Relaxed crystal structures

Hf3GeC (Cmcm), relaxed in r2SCAN:
{"group": "Cmcm", "cell": {"a": 3.455, "b": 11.098, "c": 8.708}, "sites": [["Hf", "4c", 0, 0.0552, 0.25], ["Hf", "8f", 0, 0.3699, 0.0509], ["Ge", "4c", 0, 0.7484, 0.25], ["C", "4a", 0, 0, 0]]}

HfNb3C4 (C2/m), relaxed in r2SCAN:
{"group": "C2/m", "cell": {"a": 10.6, "b": 3.193, "c": 5.531, "beta": 100.05}, "sites": [["Hf", "2a", 0, 0, 0], ["Nb", "2d", 0, 0.5, 0.5], ["Nb", "4i", 0.2503, 0, 0.7485], ["C", "4i", 0.1259, 0, 0.3789], ["C", "4i", 0.373, 0, 0.128]]}

Zr4CN3 (C2/m), relaxed in r2SCAN:
{"group": "C2/m", "cell": {"a": 10.839, "b": 3.264, "c": 5.655, "beta": 100.01}, "sites": [["C", "2a", 0, 0, 0], ["N", "2d", 0, 0.5, 0.5], ["N", "4i", 0.2514, 0, 0.7477], ["Zr", "4i", 0.1233, 0, 0.3722], ["Zr", "4i", 0.3763, 0, 0.124]]}

Hf4C3N (C2/m), relaxed in r2SCAN:
{"group": "C2/m", "cell": {"a": 10.821, "b": 3.264, "c": 5.65, "beta": 100.02}, "sites": [["N", "2a", 0, 0, 0], ["C", "2d", 0, 0.5, 0.5], ["C", "4i", 0.2493, 0, 0.7524], ["Hf", "4i", 0.125, 0, 0.3758], ["Hf", "4i", 0.3734, 0, 0.1263]]}
